Relaxed structures from a DFT study of an adlayer of PF3 on Ni/Si-terminated NiSi(010) (axes b < a < c)

They can include metastable forms and reference structures, such as a clean host or a free molecule. Learned potentials proposed many of the starting structures, and made any amorphous part.

A slab (F21Ni40P7Si40), relaxed in rev-vdW-DF2 with the first 32 atoms held:
108
Lattice="11.2008 0 0 -5.6004 10.3126 0 0 0 22.5" pbc="T T F"
Ni 1.742 0.04 6
Ni 7.342 0.04 6
Si -0.473 0.931 6
Si 5.128 0.931 6
Ni 1.058 2.618 6
Ni 6.659 2.618 6
Si 3.273 3.509 6
Si 8.873 3.509 6
Ni 1.742 5.196 6
Ni 7.343 5.196 6
Si -0.473 6.087 6
Si 5.128 6.087 6
Ni 1.058 7.774 6
Ni 6.659 7.774 6
Si -2.328 8.666 6
Si 3.273 8.666 6
Si 2.328 1.647 7.682
Si 7.928 1.647 7.682
Ni -1.058 2.538 7.682
Ni 4.542 2.538 7.682
Si 0.473 4.225 7.682
Si 6.073 4.225 7.682
Ni -1.742 5.117 7.682
Ni 3.858 5.117 7.682
Si -3.273 6.803 7.682
Si 2.328 6.803 7.682
Ni -1.058 7.695 7.682
Ni 4.542 7.695 7.682
Si 0.473 9.382 7.682
Si 6.073 9.382 7.682
Ni -1.742 10.273 7.682
Ni 3.858 10.273 7.682
Ni 7.34 0.052 9.347
Si -0.436 0.947 9.316
Si 5.132 0.939 9.338
Ni 6.649 2.636 9.345
Si 8.842 3.546 9.322
Ni 1.752 5.182 9.35
Si -0.466 6.084 9.34
Si -2.36 8.666 9.336
Si 3.263 8.659 9.334
Ni 1.741 0.06 9.389
Ni 1.075 2.654 9.363
Si 3.288 3.523 9.354
Ni 7.333 5.229 9.38
Si 5.122 6.062 9.37
Ni 1.073 7.771 9.38
Ni 6.648 7.767 9.366
Ni -1.05 2.584 10.944
Si 7.903 1.617 11.032
Ni 4.533 2.533 11.023
Ni -1.765 5.154 11.041
Si 2.334 6.656 11.037
Ni -1.079 7.692 10.969
Ni 4.562 7.665 11.038
Si 0.453 9.391 11.032
Ni -1.749 10.295 11.011
Ni 3.842 10.296 10.976
Si 2.309 1.707 11.091
Si 6.16 4.182 11.106
Si 0.482 4.269 11.088
Si 6.115 9.285 11.057
Ni 3.915 5.06 11.162
Si -3.298 6.822 11.156
Si -0.35 0.932 12.404
Ni 1.073 7.762 12.443
Si 3.099 8.67 12.392
Ni 1.734 0.061 12.548
Si 8.826 3.491 12.531
Si 5.36 6.093 12.536
Si 5.204 0.886 12.595
Ni 6.746 2.614 12.621
Si -0.491 6.134 12.65
Si -2.314 8.672 12.641
Si 3.114 3.454 12.69
Ni 7.316 0.057 12.809
Ni 0.896 2.72 12.8
Ni 1.671 5.23 12.867
Ni 7.43 5.229 12.946
Ni 6.699 7.856 12.896
P 4.094 2.041 14.271
F 5.652 3.007 14.313
F 2.761 1.002 14.459
P -1.251 7.531 14.532
F 3.456 7.046 14.736
F 0.138 8.339 14.685
F 4.738 9.45 14.741
P 2.433 5.825 14.767
P 6.083 8.594 14.813
P 7.547 0.237 14.925
P 0.386 2.81 14.879
P 7.261 5.045 15.117
F -0.823 3.745 15.283
F 8.564 1.285 15.507
F 3.374 4.851 15.568
F -0.922 6.409 15.633
F -2.017 8.416 15.636
F -0.065 1.527 15.666
F 5.81 5.098 15.707
F -4.28 9.601 15.666
F 6.285 0.663 15.77
F 4.114 2.211 15.844
F 2.351 9.325 15.831
F 7.771 3.771 15.88
F 1.403 3.317 15.974
F 1.588 6.319 15.99
F 5.643 7.687 16.023
F 7.852 6.126 16.101

A slab (F24Ni40P8Si40), relaxed in rev-vdW-DF2 with the first 32 atoms held:
112
Lattice="11.2008 0 0 -5.6004 10.3126 0 0 0 22.5" pbc="T T F"
Ni 1.742 0.04 6
Ni 7.342 0.04 6
Si -0.473 0.931 6
Si 5.128 0.931 6
Ni 1.058 2.618 6
Ni 6.659 2.618 6
Si 3.273 3.509 6
Si 8.873 3.509 6
Ni 1.742 5.196 6
Ni 7.343 5.196 6
Si -0.473 6.087 6
Si 5.128 6.087 6
Ni 1.058 7.774 6
Ni 6.659 7.774 6
Si -2.328 8.666 6
Si 3.273 8.666 6
Si 2.328 1.647 7.682
Si 7.928 1.647 7.682
Ni -1.058 2.538 7.682
Ni 4.542 2.538 7.682
Si 0.473 4.225 7.682
Si 6.073 4.225 7.682
Ni -1.742 5.117 7.682
Ni 3.858 5.117 7.682
Si -3.273 6.803 7.682
Si 2.328 6.803 7.682
Ni -1.058 7.695 7.682
Ni 4.542 7.695 7.682
Si 0.473 9.382 7.682
Si 6.073 9.382 7.682
Ni -1.742 10.273 7.682
Ni 3.858 10.273 7.682
Si 3.179 3.549 9.25
Si -0.445 0.925 9.277
Si 5.197 0.895 9.292
Ni 1.039 2.646 9.317
Ni 6.69 2.646 9.343
Si 8.855 3.566 9.332
Si 5.144 6.046 9.342
Ni 6.665 7.758 9.345
Ni 1.745 0.046 9.414
Ni 7.352 0.041 9.4
Ni 1.725 5.245 9.362
Si -0.49 6.146 9.372
Ni 1.058 7.792 9.368
Si -2.315 8.684 9.373
Si 3.264 8.655 9.351
Ni 7.322 5.22 9.456
Ni 4.497 2.523 10.726
Ni -1.01 2.571 10.906
Ni 3.922 0.041 11.042
Ni 9.462 0.015 10.956
Ni 3.88 5.015 11.038
Ni 4.552 7.659 10.994
Si 2.277 1.598 11.06
Si 7.951 1.713 11.088
Si 0.558 4.205 11.064
Ni -1.721 5.17 11.076
Si 2.35 6.73 11.101
Si -3.277 6.842 11.144
Ni -1.13 7.798 11.147
Si 0.486 9.345 11.104
Si 6.17 9.25 11.08
Si 6.214 3.893 11.27
Si -0.105 0.883 12.215
Si 5.376 6.007 12.332
Si -0.229 6.123 12.442
Ni 7.337 0.11 12.542
Si 3.21 8.742 12.481
Si 5.245 1.223 12.598
Si 3.296 3.227 12.584
Si 8.982 3.514 12.599
Si -2.715 9.087 12.596
Ni 1.03 2.64 12.791
Ni 1.861 5.085 12.801
Ni 7.403 5.198 12.816
Ni 1.187 7.765 12.838
Ni 6.618 7.816 12.833
Ni 7.038 2.555 13.133
Ni 3.131 0.99 13.432
F 4.406 6.048 14.245
P 2.937 5.369 14.602
F 5.412 10.152 14.6
P 0.289 3.243 14.697
P 5.838 8.613 14.672
F -0.526 4.616 14.811
P 0.67 8.135 14.844
P 7.794 5.656 14.867
F -0.632 9.004 14.935
P 6.809 2.208 15.206
F -2.435 6.853 15.233
F 3.638 4.192 15.382
F -0.756 2.345 15.455
F 4.555 8.173 15.479
P 2.957 0.873 15.584
F 5.944 0.97 15.666
F 6.576 6.055 15.803
F 1.615 8.944 15.811
F 8.409 4.612 15.884
F 2.695 6.271 15.876
F 0.222 7.027 15.872
F -4.408 8.72 15.917
F 1.203 3.563 15.955
F 8.057 1.865 16.1
F 1.508 1.009 16.211
F 6.129 3.269 16.154
F 3.637 1.99 16.452
F -2.189 9.978 16.482
P 9.892 0.219 18.191
F 10.181 1.747 18.535
F 8.4 0.154 18.744
F 5.016 9.89 19.456

A slab (F24Ni40P8Si40), relaxed in rev-vdW-DF2 with the first 32 atoms held:
112
Lattice="11.2008 0 0 -5.6004 10.3126 0 0 0 22.5" pbc="T T F"
Ni 1.742 0.04 6
Ni 7.342 0.04 6
Si -0.473 0.931 6
Si 5.128 0.931 6
Ni 1.058 2.618 6
Ni 6.659 2.618 6
Si 3.273 3.509 6
Si 8.873 3.509 6
Ni 1.742 5.196 6
Ni 7.343 5.196 6
Si -0.473 6.087 6
Si 5.128 6.087 6
Ni 1.058 7.774 6
Ni 6.659 7.774 6
Si -2.328 8.666 6
Si 3.273 8.666 6
Si 2.328 1.647 7.682
Si 7.928 1.647 7.682
Ni -1.058 2.538 7.682
Ni 4.542 2.538 7.682
Si 0.473 4.225 7.682
Si 6.073 4.225 7.682
Ni -1.742 5.117 7.682
Ni 3.858 5.117 7.682
Si -3.273 6.803 7.682
Si 2.328 6.803 7.682
Ni -1.058 7.695 7.682
Ni 4.542 7.695 7.682
Si 0.473 9.382 7.682
Si 6.073 9.382 7.682
Ni -1.742 10.273 7.682
Ni 3.858 10.273 7.682
Si -0.395 0.948 9.291
Si 5.12 0.938 9.265
Si 3.251 3.528 9.304
Si 8.848 3.563 9.332
Si 5.165 6.117 9.345
Ni 1.038 7.722 9.283
Si -2.362 8.655 9.328
Si 3.261 8.677 9.34
Ni 1.748 0.045 9.374
Ni 7.331 0.074 9.409
Ni 1.109 2.637 9.422
Ni 6.653 2.646 9.364
Ni 1.726 5.205 9.351
Ni 7.345 5.24 9.424
Si -0.533 6.044 9.392
Ni 6.672 7.811 9.43
Ni 9.516 0.026 10.91
Ni 4.525 2.548 10.948
Ni -1.033 2.573 10.913
Si 8.038 1.688 11.039
Ni 3.904 5.113 11.022
Si 2.361 6.739 11.008
Ni -1.149 7.661 10.987
Si 0.52 9.149 10.955
Ni -1.737 10.243 10.995
Si 0.439 4.268 11.053
Ni 4.542 7.764 11.056
Si 2.264 1.491 11.196
Si 6.179 4.145 11.154
Ni -1.792 5.084 11.197
Si -5.092 9.457 11.182
Si -3.334 6.77 11.274
Si 5.742 0.871 11.867
Si 3.046 3.526 12.397
Si 3.022 8.916 12.393
Si 5.32 6.095 12.465
Ni 1.162 7.736 12.507
Si -0.534 1.01 12.702
Ni 0.97 2.696 12.667
Si -0.474 6.177 12.691
Si -2.469 8.812 12.653
Ni 6.761 2.537 12.798
Si 8.99 3.332 12.836
Ni 1.614 5.213 12.808
Ni 6.556 7.882 12.869
Ni 7.29 5.04 12.959
Ni 1.583 0.144 13.094
Ni 8.507 0.677 13.311
F 0.284 8.69 14.042
F 4.073 3.313 14.06
F 4.549 0.927 14.191
P -1.244 7.715 14.293
P 5.403 2.261 14.384
P -0.39 3.513 14.508
F 3.341 6.985 14.564
P 2.284 5.813 14.734
F -2.607 6.896 14.722
P 6.028 8.098 14.955
P 2.051 0.677 15.193
F -1.154 4.785 15.22
P 8.05 0.11 15.347
P 7.308 4.734 15.258
F 4.972 9.23 15.27
F 2.568 2.12 15.509
F -0.924 2.369 15.47
F 0.849 3.822 15.541
F 5.781 4.627 15.674
F 1.297 6.51 15.732
F 7.767 3.316 15.816
F 3.112 5.005 15.796
F -0.968 8.007 15.83
F 2.5 8.93 15.824
F 6.581 0.365 15.879
F 5.151 2.34 15.931
F 5.372 6.993 15.864
F -2.437 10.249 16.031
F -4.106 8.474 16.053
F 0.912 0.682 16.273
F 7.747 5.538 16.543
F 8.808 0.726 16.573
